Relaxed structures: amorphous SiO2/HfO2 with an oxide layer of 50% Ac and 50% Sm

Each slab has the added oxide between SiO2 below and HfO2 above. Learned potentials melted, quenched and relaxed it. DFT then relaxed only its middle, for up to 12 steps.

A slab (Ac4Hf24O108Si24Sm4), relaxed in r2SCAN:
164
Lattice="10.5 0 0 0 10.5 0 0 0 30" pbc="T T F"
O 4.412 6.795 5.46
O 7.144 5.593 5.561
O 6.762 8.245 5.6
O 9.366 8.758 5.608
O 7.743 0.365 5.794
O 1.712 7.989 5.79
O 9.973 4.476 6.043
O 1.966 5.513 5.996
Si 6.051 6.814 5.975
Si 2.872 6.86 6.181
Si 7.913 9.271 6.189
O 7.751 3.126 6.339
Si 8.308 4.665 6.365
Si 0.274 8.526 6.428
O 5.55 1.588 6.47
Si 7.18 1.645 6.669
Si 0.908 4.649 6.902
O 0.64 10.018 6.919
O 3.124 0.401 7.021
O 1.903 3.441 7.425
Si 4.538 0.977 7.588
O 5.881 6.712 7.587
O 10.245 7.582 7.628
O 8.402 5.485 7.762
O 3.268 7.054 7.758
O 7.734 9.245 7.837
Si 1.796 0.036 7.891
O 4.245 4.676 7.963
O 7.498 1.3 8.247
O 0.429 5.288 8.335
Si 4.544 6.226 8.345
Si 3.195 3.532 8.437
Si 9.655 6.299 8.413
O 5.365 10.351 8.438
O 4.045 2.17 8.546
O 1.057 1.199 8.785
Si 6.973 10.341 8.796
O 2.264 9.379 8.936
O 10.111 3.167 9.608
Si 1.021 2.489 9.812
O 2.351 3.526 9.82
O 4.692 6.483 9.896
O 9.227 6.571 9.947
O 7.332 9.825 10.255
Ac 8.233 3.956 10.608
Si 2.171 9.346 10.585
O 3.273 10.403 11.159
O 7.748 1.736 11.252
O 1.18 1.909 11.318
O 5.757 4.473 11.266
Si 5.377 6.045 11.306
O 2.56 7.92 11.284
O 0.717 9.701 11.301
Si 7.221 0.291 11.572
O 6.617 6.986 11.631
O 5.626 0.499 11.893
Sm 8.629 7.672 11.931
O 4.167 6.214 12.426
Si 4.248 10.359 12.442
O 9.936 3.429 12.615
Si 3.275 7.559 12.714
O 7.858 9.909 12.739
Si 0.716 2.407 12.764
Si 0.596 9.976 12.942
O 8.81 5.654 13.086
O 4.31 8.834 13.089
Ac 5.107 3.144 13.234
O 0.051 0.991 13.377
O 7.462 3.341 13.44
O 1.911 3.152 13.535
O 10.091 8.833 13.527
O 4.022 0.857 13.704
Si 8.851 4.15 13.666
O 1.988 9.777 13.706
O 2.344 7.183 13.976
Sm 2.341 4.994 14.734
Ac 7.902 0.878 14.821
O 4.578 4.79 14.93
O 9.335 3.652 15.152
Hf 3.415 10.098 15.26
Sm 0.473 8.208 15.502
O 5.968 2.267 15.65
O 0.477 5.97 15.615
O 6.019 9.806 15.592
O 1.749 9.897 16.255
O 6.106 7.136 16.371
O 1.616 3.583 16.52
O 8.985 7.971 16.538
Hf 10.337 4.526 16.644
O 3.787 1.056 16.66
Hf 4.899 5.418 16.743
Si 5.668 8.702 16.69
O 4.058 8.822 16.849
Si 5.04 2.07 16.939
O 8.523 0.678 17.008
O 3.114 6.074 17.054
O 4.337 3.478 17.426
O 8.738 5.209 17.682
Hf 7.892 7.019 17.736
O 6.452 8.811 18.209
O 5.906 1.483 18.267
O 1.018 1.645 18.4
O 6.142 5.455 18.398
Sm 2.477 10.332 18.379
Hf 2.249 3.33 18.454
O 0.85 4.991 18.514
O 1.246 8.271 18.509
Hf 7.856 0.692 18.752
Hf 2.284 6.529 18.938
O 3.359 1.939 19.434
O 8.802 2.296 19.514
O 8.954 7.314 19.461
O 3.3 4.774 19.581
O 9.324 10.17 19.649
O 4.052 7.215 19.654
O 4.148 10.044 19.915
Hf 0.058 1.437 20.113
Ac 9.404 4.836 20.068
Hf 5.192 5.177 20.117
Hf 10.46 8.512 20.075
Hf 5.455 8.582 20.103
Hf 5.035 1.437 20.192
O 0.958 3.212 20.563
O 6.011 3.325 20.588
O 1.086 6.808 20.636
O 1.196 10.241 20.582
O 6.571 10.416 20.557
O 6.404 6.781 20.703
O 5.164 1.545 22.284
O 10.418 1.544 22.26
O 5.163 5.044 22.282
O 10.416 5.042 22.26
O 5.163 8.544 22.284
O 10.416 8.543 22.26
O 2.446 1.537 22.469
O 7.691 1.546 22.467
O 2.445 5.039 22.466
O 7.69 5.044 22.468
O 2.446 8.539 22.469
O 7.688 8.545 22.47
Hf 1.331 3.288 22.745
Hf 1.33 6.789 22.745
Hf 1.331 10.288 22.748
Hf 6.575 3.294 22.766
Hf 6.575 6.793 22.765
Hf 6.575 10.295 22.765
Hf 9.168 1.543 23.847
Hf 9.168 5.042 23.847
Hf 9.167 8.543 23.847
Hf 3.911 1.538 23.867
Hf 3.91 5.038 23.864
Hf 3.911 8.538 23.867
O 5.206 3.292 24.241
O 10.461 3.29 24.215
O 5.206 6.79 24.24
O 10.46 6.793 24.214
O 5.206 10.292 24.239
O 10.459 10.293 24.215
O 2.763 3.288 24.282
O 8.021 3.295 24.283
O 2.763 6.788 24.283
O 8.021 6.793 24.282
O 2.763 10.288 24.288
O 8.02 10.296 24.282

A slab (Ac4Hf24O108Si24Sm4), relaxed in r2SCAN:
164
Lattice="10.5 0 0 0 10.5 0 0 0 30" pbc="T T F"
O 4.008 6.889 5.419
O 1.86 5.415 5.545
O 0.987 2.714 5.556
O 1.375 8.033 5.602
O 0.278 0.039 5.749
O 5.607 4.732 5.789
O 6.736 7.254 5.803
Si 2.464 6.873 6.015
O 9.162 8.438 5.956
O 5.872 1.86 6.14
Si 5.41 6.345 6.113
Si 0.933 4.253 6.178
O 9.908 4.815 6.284
Si 0.179 8.973 6.255
Si 1.073 1.298 6.408
O 6.916 9.828 6.402
O 2.594 0.757 6.629
Si 6.163 3.413 6.606
O 7.766 3.491 6.625
Si 7.649 8.38 6.594
Si 6.219 0.589 7.137
Si 8.824 4.387 7.424
O 2.664 7.051 7.635
O 1.383 4.031 7.707
O 5.21 6.527 7.711
O 4.829 0.07 7.833
O 0.527 1.597 7.938
O 0.377 8.959 7.854
Si 3.307 0.58 8.084
O 5.564 3.476 8.107
O 8.032 5.595 8.104
O 7.292 1.156 8.249
O 7.77 8.082 8.204
Si 3.836 6.4 8.562
O 3.392 2.081 8.707
Si 0.557 3.048 8.686
O 9.531 3.603 8.664
O 3.46 4.846 8.685
Si 4.21 3.451 8.97
O 2.446 10.055 9.047
Si 7.75 6.776 9.166
Si 1.054 9.282 9.344
Si 7.367 0.884 9.901
O 6.457 6.13 9.928
O 4.087 7.158 9.986
O 0.898 2.798 10.233
O 7.976 9.905 10.176
O 0.434 0.006 10.341
O 1.229 8.003 10.27
O 8.611 7.352 10.441
O 8.214 2.042 10.562
O 4.407 3.41 10.568
O 5.887 0.792 10.752
Si 5.48 6.924 10.938
Si 1.007 1.354 11.051
Si 7.931 8.662 11.223
O 2.624 1.401 11.36
O 6.317 8.236 11.392
Si 3.488 2.725 11.714
Ac 2.205 6.54 11.898
O 4.857 6.045 12.101
Si 5.655 0.837 12.361
O 0.237 1.458 12.463
Sm 8.644 2.588 12.628
O 2.771 3.873 12.565
O 8.604 9.056 12.611
O 4.676 2.152 12.729
O 7.015 1.124 13.181
O 4.926 10.107 13.152
O 7.37 4.296 13.338
O 0.488 7.412 13.398
O 3.428 7.851 13.382
Sm 0.065 9.771 13.491
Sm 5.138 4.451 13.589
O 2.335 10.207 13.847
Si 3.673 9.311 13.972
O 9.503 3.303 14.654
Ac 2.218 2.066 14.854
Si 0.246 7.123 14.957
O 10.328 0.789 15.24
Hf 8.025 4.638 15.221
O 3.805 3.992 15.348
O 9.472 6.129 15.309
Ac 6.585 10.479 15.442
O 4.281 9.145 15.5
O 6.14 5.243 15.57
O 10.453 8.592 15.604
O 1.454 6.301 15.672
O 7.276 2.531 15.928
O 4.389 1.282 15.999
Hf 9.314 2.176 16.446
O 0.881 3.133 16.526
Ac 4.32 6.759 16.609
Hf 0.285 4.93 16.736
O 1.926 0.23 16.756
O 8.542 0.174 16.922
Sm 5.256 3.251 16.861
Hf 0.068 10.085 17.049
O 8.945 4.181 17.09
Hf 3.753 10.471 17.507
O 5.753 9.977 17.637
O 6.277 7.282 17.941
O 3.194 8.466 18.07
O 10.344 1.388 18.209
O 4.59 4.946 18.229
O 0.89 5.523 18.44
O 4.772 1.661 18.572
O 0.387 8.822 18.71
Hf 6.571 0.331 19.226
Si 6.902 7.425 19.389
O 2.873 0.041 19.623
O 7.936 1.705 19.566
O 8.41 6.862 19.664
Hf 2.22 8.554 19.718
O 7.439 9.051 19.735
Hf 9.793 1.732 20.094
O 2.917 6.57 20.149
O 2.836 3.756 20.169
Hf 1.325 5.15 20.25
Hf 4.509 5.188 20.15
Hf 9.486 8.454 20.232
Hf 3.88 1.879 20.338
O 5.82 6.818 20.51
O 5.371 0.316 20.74
O 5.314 3.396 20.724
O 0.188 3.475 20.671
O 0.472 7.146 20.729
O 10.377 10.407 20.715
O 4.147 1.726 22.37
O 9.397 1.73 22.359
O 4.147 5.226 22.37
O 9.401 5.232 22.356
O 4.143 8.733 22.37
O 9.397 8.74 22.356
O 1.429 1.731 22.561
O 6.675 1.728 22.564
O 1.429 5.228 22.558
O 6.675 5.231 22.556
O 1.426 8.732 22.563
O 6.673 8.731 22.557
Hf 0.314 3.478 22.841
Hf 0.316 6.98 22.839
Hf 0.312 10.482 22.843
Hf 5.562 3.479 22.85
Hf 5.561 6.98 22.851
Hf 5.558 10.479 22.853
Hf 8.152 1.728 23.946
Hf 8.151 5.231 23.941
Hf 8.15 8.731 23.942
Hf 2.898 1.727 23.956
Hf 2.898 5.225 23.954
Hf 2.897 8.729 23.957
O 4.195 3.475 24.326
O 9.445 3.481 24.312
O 4.196 6.978 24.326
O 9.448 6.983 24.309
O 4.194 10.478 24.331
O 9.446 10.482 24.319
O 1.75 3.48 24.377
O 7.006 3.483 24.372
O 1.753 6.977 24.372
O 7.007 6.981 24.37
O 1.751 10.48 24.377
O 7.005 10.477 24.375

A slab (Ac4Hf24O108Si24Sm4), relaxed in r2SCAN:
164
Lattice="10.5 0 0 0 10.5 0 0 0 30" pbc="T T F"
O 7.545 0.778 5.353
O 10.329 0.141 5.469
O 1.851 8.677 5.581
O 4.796 1.503 5.697
O 2.276 0.732 5.847
O 2.401 5.958 5.799
O 6.737 3.185 5.865
Si 8.825 0.057 6.081
Si 6.364 1.635 6.11
O 4.416 7.71 6.082
O 8.548 8.969 6.076
Si 2.773 7.508 6.234
Si 1.202 10.078 6.174
O 6.147 5.694 6.277
O 2.776 3.269 6.357
Si 3.366 1.736 6.464
O 0.393 4.509 6.813
Si 2.027 4.667 6.767
Si 6.69 4.343 6.977
O 9.346 6.672 7.017
Si 5.548 6.995 7.038
Si 8.456 7.984 7.342
O 8.212 4.478 7.52
O 8.913 0.657 7.613
Si 9.656 5.201 7.628
O 6.854 7.806 7.55
O 6.475 1.238 7.692
O 2.497 7.604 7.834
O 0.888 9.844 7.765
O 3.584 1.217 7.979
O 5.593 3.934 8.12
O 2.55 5.073 8.255
O 4.798 6.534 8.399
O 9.142 8.653 8.647
Si 7.773 1.135 8.676
Si 3.217 6.475 8.745
Si 0.05 9.358 9.067
O 10.115 5.268 9.176
O 7.62 2.6 9.377
Si 3.842 1.058 9.566
Si 6.091 3.24 9.568
O 7.505 0.112 9.909
O 4.379 10.067 9.864
O 0.044 0.245 9.951
O 4.96 2.185 10.004
O 0.748 8.144 10.027
O 2.418 1.404 10.238
O 0.234 2.974 10.28
O 3.067 6.867 10.295
Sm 5.498 8.306 10.428
Si 10.269 4.499 10.582
Si 0.873 1.492 10.73
O 6.274 4.399 10.669
Si 1.517 7.029 10.971
O 0.935 5.516 11.137
O 7.293 6.83 11.059
O 8.851 4.584 11.381
Si 7.355 5.268 11.541
Si 7.522 0.146 11.58
O 6.55 9.362 11.932
O 8.942 10.251 12.218
O 0.817 1.484 12.307
O 6.986 1.508 12.311
O 1.855 7.469 12.478
Sm 8.442 8.115 12.951
O 6.838 5.342 13.117
O 9.943 6.444 13.338
Si 0.764 7.392 13.706
O 0.075 8.865 13.692
Sm 10.356 0.497 13.999
Si 6.843 1.482 13.969
O 6.784 3.082 14.442
O 5.684 0.516 14.469
Si 6.505 4.699 14.602
O 8.232 0.977 14.731
O 3.574 2.493 14.952
O 8.212 7.966 15.1
O 1.101 6.848 15.172
O 5.175 5.039 15.389
O 7.729 5.162 15.612
Hf 9.591 6.238 15.58
O 10.335 4.393 15.835
Hf 4.351 1.064 15.988
O 3.306 9.876 15.958
O 0.472 1.235 16.093
Ac 2.323 3.948 16.231
Ac 8.603 2.902 16.535
Sm 7.368 9.575 16.569
O 5.57 8.122 16.786
O 6.211 1.068 17.055
O 2.975 6.561 17.104
Hf 3.735 8.461 17.236
O 9.477 6.947 17.389
O 3.157 1.921 17.497
O 9.066 0.586 17.682
Si 0.154 1.005 17.685
Ac 5.887 5.836 17.686
O 0.277 2.505 18.343
O 7.289 3.808 18.507
O 1.066 0.04 18.663
O 3.882 4.577 18.653
O 4.118 9.91 18.726
O 0.753 5.012 18.849
O 7.378 9.208 18.819
Hf 2.534 6.125 19.061
Hf 3.014 1.056 19.224
O 4.001 7.454 19.216
Hf 9.913 6.553 19.252
Ac 7.162 1.152 19.435
O 1.186 7.678 19.374
O 7.813 6.352 19.532
O 4.72 1.952 19.912
Hf 0.382 3.487 20.234
O 8.998 2.799 20.327
O 2.204 2.558 20.394
Hf 7.755 4.444 20.355
Hf 0.531 9.389 20.441
Hf 4.054 3.727 20.492
Hf 4.454 8.908 20.543
O 9.559 7.952 20.636
Hf 7.542 8.348 20.568
O 5.836 4.689 20.881
O 2.558 5.189 20.918
O 9.656 5.163 20.882
O 2.507 10.087 20.887
O 9.466 10.482 20.907
O 5.829 7.543 20.966
O 6.024 10.138 20.955
O 0.687 3.857 22.58
O 4.188 3.857 22.577
O 7.69 3.859 22.575
O 0.68 9.108 22.572
O 4.189 9.107 22.572
O 7.699 9.109 22.572
O 0.687 1.136 22.767
O 4.188 1.132 22.768
O 7.69 1.135 22.764
O 0.685 6.383 22.768
O 4.186 6.382 22.769
O 7.687 6.385 22.764
Hf 2.435 0.021 23.055
Hf 5.941 0.02 23.054
Hf 9.438 0.016 23.057
Hf 2.434 5.268 23.062
Hf 5.938 5.269 23.059
Hf 9.435 5.266 23.06
Hf 0.687 2.602 24.162
Hf 4.188 2.604 24.159
Hf 7.69 2.602 24.157
Hf 0.684 7.855 24.156
Hf 4.188 7.854 24.156
Hf 7.689 7.854 24.155
O 2.438 3.897 24.535
O 5.939 3.896 24.53
O 9.434 3.894 24.534
O 2.434 9.148 24.524
O 5.94 9.147 24.524
O 9.438 9.146 24.535
O 2.437 1.456 24.583
O 5.939 1.455 24.582
O 9.438 1.451 24.585
O 2.436 6.708 24.584
O 5.938 6.707 24.582
O 9.435 6.703 24.584

A slab (Ac4Hf24O108Si24Sm4), relaxed in r2SCAN:
164
Lattice="10.5 0 0 0 10.5 0 0 0 29" pbc="T T F"
O 3.939 5.173 5.122
O 6.318 6.711 5.1
O 8.316 8.392 5.278
O 9.181 1.003 5.42
O 1.421 1.264 5.354
O 1.202 4.577 5.418
O 3.978 0.631 5.554
O 8.992 4.563 5.616
O 10.44 6.802 5.626
O 5.67 9.144 5.586
O 0.269 9.429 5.554
O 6.534 1.057 5.778
Si 5.37 5.598 5.791
Si 0.126 0.5 5.937
O 6.305 4.277 5.948
Si 6.825 8.054 5.861
Si 2.709 4.539 6.01
Si 9.786 8.22 5.984
Si 10.389 5.257 6.099
Si 5.329 0.082 6.229
Si 2.78 1.459 6.223
O 3.137 3.019 6.307
Si 7.97 1.132 6.501
Si 7.769 4.099 6.606
O 8.038 2.604 7.136
O 4.993 6.322 7.192
O 2.613 5.385 7.394
O 0.086 0.824 7.549
O 7.034 8.044 7.49
O 9.595 8.329 7.6
O 8.042 10.459 7.613
O 2.591 0.856 7.724
O 10.423 5.112 7.733
O 5.168 0.045 7.852
O 7.86 4.992 7.956
Si 3.793 6.082 8.235
Si 8.206 8.943 8.178
Si 1.27 0.757 8.65
Si 9.235 4.966 8.825
O 3.346 7.494 8.931
Si 4.834 0.514 9.357
O 4.347 5.247 9.52
O 1.069 9.87 9.471
O 4.128 1.942 9.624
O 9.483 3.572 9.572
O 1.422 1.899 9.757
O 9.08 6.246 9.776
O 8.192 8.886 9.854
O 3.812 9.918 9.895
O 6.26 0.335 10.127
Si 3.763 8.349 10.271
O 8.777 1.003 10.397
Si 2.795 2.269 10.595
Si 8.81 2.63 10.698
Si 9.022 7.522 10.745
O 7.266 3.094 10.831
O 2.566 3.877 10.758
Si 7.634 10.396 10.79
O 0.005 8.023 10.892
Si 3.886 4.761 11.008
O 5.125 7.964 10.999
Si 1.054 9.251 10.977
O 2.472 8.455 11.32
O 4.945 3.728 11.633
O 2.994 1.528 11.974
O 9.539 2.878 12.091
O 8.333 7.112 12.085
Si 6.427 3.5 12.167
O 3.73 5.895 12.155
O 0.727 10.204 12.203
O 7.686 9.92 12.278
O 6.994 4.833 12.859
Ac 6.04 7.185 12.984
O 6.46 2.188 13.16
Sm 9.416 4.986 13.159
Ac 2.923 10.334 13.543
Ac 9.383 0.917 13.633
O 1.132 5.018 13.554
Hf 2.725 6.127 13.956
O 3.918 7.747 14.311
O 1.132 1.254 14.771
Si 6.117 1.953 14.751
O 9.406 3.486 14.81
O 10.294 9.382 14.946
O 4.711 1.181 15.029
O 8.856 6.31 14.996
O 3.567 4.871 15.221
O 7.339 1.029 15.305
O 6.199 3.472 15.409
O 1.394 6.962 15.41
Ac 1.331 3.517 15.616
Hf 10.035 7.657 15.916
O 2.763 9.999 16.011
Hf 0.767 0.03 16.375
Sm 8.396 4.542 16.507
Hf 4.791 4 16.749
O 9.598 1.103 16.945
O 8.504 9.014 16.875
O 3.346 2.686 16.988
Sm 2.996 7.578 16.974
Hf 4.021 0.647 17.141
Hf 7.613 0.409 17.264
O 5.695 9.889 17.256
O 5.694 1.918 17.531
O 10.382 3.961 17.516
O 4.561 5.894 17.535
O 0.698 8.743 17.473
O 9.364 6.498 17.648
O 1.451 1.035 18.074
O 6.589 4.372 18.093
O 1.839 6.169 18.325
O 3.526 9.451 18.434
O 8.047 2.029 18.685
Hf 8.593 8.256 18.724
Hf 10.121 2.096 18.82
O 6.918 7.321 18.989
Hf 0.182 5.637 19.056
O 7.478 9.912 19.102
Hf 5.577 5.806 19.278
Hf 5.507 9.231 19.26
Hf 6.171 2.433 19.396
Sm 1.456 9.597 19.45
O 10.064 0.378 19.845
O 4.998 0.666 19.775
O 4.852 3.932 19.852
O 9.987 3.873 19.904
O 4.547 7.48 19.873
O 10.083 7.513 19.874
O 0.731 2.207 21.502
O 5.981 2.208 21.504
O 0.731 5.716 21.5
O 5.981 5.713 21.504
O 0.733 9.214 21.501
O 5.982 9.214 21.504
O 3.454 2.217 21.698
O 8.703 2.218 21.697
O 3.454 5.716 21.698
O 8.702 5.717 21.696
O 3.454 9.216 21.697
O 8.705 9.215 21.697
Hf 4.569 0.466 21.987
Hf 9.819 0.467 21.985
Hf 4.568 3.967 21.99
Hf 9.817 3.968 21.987
Hf 4.569 7.468 21.987
Hf 9.819 7.466 21.985
Hf 1.983 2.214 23.086
Hf 7.234 2.214 23.088
Hf 1.982 5.715 23.086
Hf 7.234 5.716 23.088
Hf 1.983 9.215 23.086
Hf 7.235 9.215 23.087
O 0.69 0.466 23.458
O 3.131 0.466 23.511
O 5.941 0.467 23.46
O 8.382 0.465 23.51
O 0.691 3.968 23.456
O 3.131 3.966 23.514
O 5.941 3.966 23.462
O 8.382 3.967 23.514
O 0.69 7.468 23.458
O 3.131 7.465 23.512
O 5.941 7.469 23.46
O 8.383 7.464 23.512

A slab (Ac4Hf24O108Si24Sm4), relaxed in r2SCAN:
164
Lattice="10.5 0 0 0 10.5 0 0 0 30" pbc="T T F"
O 1.486 5.811 5.322
O 1.448 0.438 5.616
O 2.027 2.975 5.578
O 0.643 8.482 5.678
O 9.312 0.175 5.997
O 3.98 1.221 5.993
Si 1.259 4.335 6.035
O 10.128 4.132 6.075
O 6.756 0.891 6.159
Si 1.515 7.2 6.231
O 5.111 9.277 6.239
Si 0.287 9.986 6.238
Si 2.407 1.551 6.312
O 3.102 7.544 6.445
Si 5.26 0.381 6.564
Si 8.188 0.898 6.971
Si 4.492 8.036 7.123
O 8.543 2.497 7.297
Si 9.067 4.085 7.33
O 7.865 5.227 7.251
O 5.612 6.841 7.318
O 1.867 4.511 7.538
O 0.76 6.857 7.637
O 2.063 1.444 7.942
O 0.387 9.993 7.861
Si 6.961 6.324 8.117
O 5.217 0.581 8.164
O 8.077 10.421 8.316
Si 0.943 5.465 8.458
O 7.754 7.709 8.55
O 10.018 4.666 8.581
O 4.125 8.691 8.58
Si 0.948 0.635 8.862
Si 7.752 9.163 9.252
Si 4.861 9.972 9.273
O 6.728 5.407 9.458
O 10.351 1.655 9.575
O 1.441 5.835 9.926
O 6.287 9.449 9.893
O 1.6 10.308 10.089
O 8.187 3.133 10.247
O 8.914 9.119 10.364
O 4.098 0.128 10.51
Si 7.05 4.297 10.612
Si 9.705 2.609 10.765
O 0.282 3.795 11.073
O 5.543 3.812 11.101
Si 1.445 4.886 11.232
Si 2.714 10.046 11.236
O 2.933 4.287 11.338
O 2.95 8.439 11.533
O 4.616 6.343 11.764
O 7.693 4.897 11.933
Si 8.806 8.616 11.881
Si 4.412 4.708 11.952
O 7.743 7.414 12.025
O 9.574 1.893 12.222
O 10.257 8.078 12.409
Si 4.152 7.771 12.483
O 2.607 0.373 12.576
O 1.171 5.797 12.58
O 8.197 9.838 12.729
Ac 5.619 0.992 12.893
O 5.135 8.979 12.856
Si 7.769 6.109 12.974
Si 0.088 6.806 13.364
O 4.334 4.295 13.487
O 9.277 5.891 13.595
Si 9.112 2.016 13.81
O 7.554 2.419 13.845
O 3.539 7.377 13.966
O 6.777 5.995 14.203
Si 8.247 9.796 14.388
O 9.335 0.522 14.571
Sm 2.675 5.396 14.56
Sm 2.955 9.804 14.579
O 4.384 1.104 14.795
O 0.79 7.116 14.774
O 6.773 10.266 14.798
O 9.966 2.89 14.887
O 8.708 8.373 14.949
Ac 7.959 4.343 15.806
Ac 5.898 7.708 15.876
O 1.438 10.124 16.09
O 4.232 9.37 16.374
Sm 5.651 0.742 16.643
O 2.991 5.499 16.603
Hf 10.196 7.771 16.556
Sm 10.41 1.049 16.668
O 9.227 6.131 16.86
O 7.299 2.403 17.227
O 9.531 9.581 17.173
O 6.676 5.901 17.331
O 6.841 9.421 17.279
O 1.323 7.46 17.74
Ac 2.687 9.498 18.242
Hf 2.506 5.893 18.449
O 1.319 1.122 18.567
O 4.1 1.197 18.614
O 1.194 4.115 18.63
O 3.969 7.358 18.725
Hf 8.138 9.544 18.741
O 9.264 0.97 18.789
Hf 7.91 6.206 18.846
O 9.329 7.751 18.784
O 3.79 4.221 18.86
O 8.788 4.263 18.912
Hf 7.847 2.41 19.163
Hf 2.491 2.632 19.22
O 6.814 0.506 19.441
O 6.92 8.04 19.541
O 6.345 5.724 20.111
O 1.126 6.122 20.175
Hf 5.121 0.916 20.343
O 6.249 2.775 20.285
Hf 10.401 4.344 20.29
Hf 5.145 7.581 20.32
O 1.123 9.474 20.269
Hf 0.067 0.767 20.368
Hf 4.997 4.354 20.433
Hf 0.008 7.779 20.423
O 4.325 9.521 20.635
O 1.126 2.577 20.697
O 9.12 2.527 20.846
O 9.141 6.054 20.828
O 9.12 9.606 20.793
O 3.781 2.498 20.876
O 3.873 6.022 20.934
O 5.047 0.786 22.498
O 10.294 0.796 22.486
O 5.051 4.289 22.496
O 10.296 4.293 22.49
O 5.051 7.781 22.501
O 10.299 7.79 22.491
O 2.521 0.782 22.682
O 7.767 0.796 22.69
O 2.521 4.281 22.684
O 7.769 4.298 22.695
O 2.525 7.78 22.689
O 7.769 7.793 22.694
Hf 3.637 2.533 22.976
Hf 8.883 2.546 22.975
Hf 3.639 6.029 22.979
Hf 8.884 6.045 22.979
Hf 3.637 9.533 22.981
Hf 8.882 9.545 22.973
Hf 1.047 0.784 24.07
Hf 6.299 0.791 24.084
Hf 1.048 4.282 24.074
Hf 6.298 4.292 24.086
Hf 1.049 7.782 24.075
Hf 6.3 7.789 24.088
O 10.255 2.541 24.447
O 10.252 9.545 24.445
O 2.196 2.53 24.497
O 5.004 2.541 24.453
O 7.447 2.543 24.506
O 2.194 6.029 24.498
O 5.001 6.033 24.461
O 7.446 6.045 24.512
O 10.253 6.04 24.452
O 2.192 9.531 24.498
O 5.001 9.539 24.46
O 7.444 9.543 24.503

A slab (Ac4Hf24O108Si24Sm4), relaxed in r2SCAN:
164
Lattice="10.5 0 0 0 10.5 0 0 0 30" pbc="T T F"
O 3.78 10.468 5.3
O 1.109 0.936 5.379
O 9.047 0.356 5.59
O 6.567 9.819 5.559
O 8.426 7.992 5.717
Si 2.573 0.771 6.06
Si 8.095 9.594 6.091
Si 10.237 1.318 6.214
O 10.096 2.97 6.224
O 6.473 6.124 6.216
Si 5.128 10.182 6.224
O 3.135 2.263 6.398
O 8.878 5.301 6.463
Si 7.968 6.648 6.573
O 5.051 3.951 6.743
O 5.435 1.147 6.906
O 4.681 8.892 7.109
Si 4.541 2.48 7.194
Si 9.962 4.317 7.186
Si 5.628 5.337 7.367
O 0.673 5.413 7.466
O 2.347 10.496 7.495
O 8.275 9.634 7.704
O 10.433 0.871 7.769
O 2.32 7.533 7.884
O 4.578 6.407 7.974
O 7.896 7.128 8.142
Si 3.906 7.888 8.123
O 10.276 7.886 8.347
Si 0.96 6.769 8.36
Si 1.273 0.52 8.6
O 9.624 3.639 8.633
O 6.603 4.826 8.565
Si 8.754 8.41 8.656
O 4.354 2.448 8.801
O 1.774 1.999 9.153
O 4.186 8.425 9.621
Ac 7.743 3.366 9.806
Si 3.15 2.406 9.915
O 0.88 6.171 9.859
O 1.322 10.089 9.931
O 8.561 8.77 10.19
O 3.075 3.79 10.727
O 3.435 1.034 10.819
O 3.38 6.445 11.156
Si 4.015 7.913 11.156
Si 2.258 10.44 11.238
O 9.261 5.028 11.329
Si 0.15 5.926 11.273
Si 9.134 8.595 11.704
Si 2.875 5.022 11.822
O 10.17 7.361 11.837
O 3.076 9.137 11.79
O 5.396 8.022 11.982
O 1.281 5.186 12.137
O 9.921 9.902 12.098
O 7.625 3.424 12.365
O 7.065 5.969 12.378
O 1.543 0.644 12.491
O 9.665 1.862 12.701
Si 8.255 4.918 12.702
O 7.874 8.437 12.675
O 7.175 0.837 12.761
Sm 4.959 0.454 12.978
Si 6.604 7.428 12.965
Si 0.02 0.522 13.108
O 4.682 2.505 13.13
Si 8.098 2.067 13.219
O 3.646 4.843 13.175
O 9.011 4.942 14.071
Si 4.251 3.654 14.197
O 6.335 7.573 14.489
O 10.411 0.112 14.627
O 8.152 2.268 14.795
O 5.432 4.313 15.014
O 5.156 10.388 14.989
O 3.006 3.11 15.091
Ac 7.587 10.025 15.342
Hf 9.413 3.717 15.742
O 0.61 4.735 16.103
O 0.048 2.188 16.431
Ac 5.776 6.117 16.547
O 3.806 7.447 16.472
O 1.741 9.07 16.506
Hf 0.471 0 16.726
Hf 1.91 3.227 16.734
O 9.51 8.965 16.66
Sm 4.003 9.591 16.768
Sm 1.716 6.767 16.982
O 2.327 1.107 17.11
O 6.672 8.608 17.079
O 8.316 4.397 17.159
O 3.002 4.91 17.345
O 8.039 0.448 17.652
Hf 8.236 8.74 18.212
O 8.029 6.771 18.65
O 5.028 6.06 18.848
O 0.151 6.154 18.807
O 4.921 10.365 18.803
O 10.31 10.407 18.835
O 1.917 3.246 18.899
Hf 8.951 4.99 18.98
O 4.654 3.197 19.11
Sm 3.216 1.369 19.244
O 9.749 3.041 19.183
Hf 8.776 1.306 19.28
Hf 3.484 4.885 19.345
O 2.598 7.006 19.395
O 2.4 9.649 19.426
O 7.373 9.203 20.013
O 7.315 4.423 20.098
Si 3.004 8.369 20.214
O 7.026 1.501 20.255
Ac 6.441 6.737 20.537
Hf 5.824 10.332 20.519
Hf 0.751 3.201 20.634
Hf 5.849 3.171 20.685
Hf 0.746 6.59 20.711
Hf 0.649 10.04 20.727
O 1.939 4.867 20.85
O 1.656 1.391 20.852
O 4.484 8.518 20.916
O 9.935 8.296 21.016
O 9.666 1.096 21.125
O 9.848 4.968 21.057
O 4.602 1.397 21.181
O 4.66 4.805 21.185
O 1.908 8.304 21.403
O 0.457 3.091 22.8
O 5.71 3.092 22.806
O 0.46 6.588 22.798
O 5.709 6.593 22.807
O 0.459 10.089 22.8
O 5.712 10.089 22.805
O 3.184 3.094 23.002
O 8.43 3.093 22.994
O 3.183 6.595 23.001
O 8.432 6.595 22.993
O 3.182 10.096 23.002
O 8.434 10.093 22.994
Hf 4.298 1.344 23.293
Hf 9.547 1.344 23.282
Hf 4.298 4.846 23.291
Hf 9.547 4.843 23.28
Hf 4.296 8.346 23.292
Hf 9.548 8.344 23.281
Hf 1.711 3.093 24.386
Hf 6.964 3.091 24.388
Hf 1.71 6.591 24.387
Hf 6.966 6.594 24.388
Hf 1.709 10.092 24.388
Hf 6.966 10.09 24.388
O 0.418 1.343 24.755
O 2.858 1.344 24.817
O 5.672 1.342 24.763
O 8.113 1.342 24.809
O 0.417 4.844 24.754
O 2.859 4.844 24.814
O 5.671 4.846 24.763
O 8.111 4.844 24.806
O 0.417 8.343 24.755
O 2.856 8.344 24.815
O 5.67 8.348 24.762
O 8.114 8.342 24.811
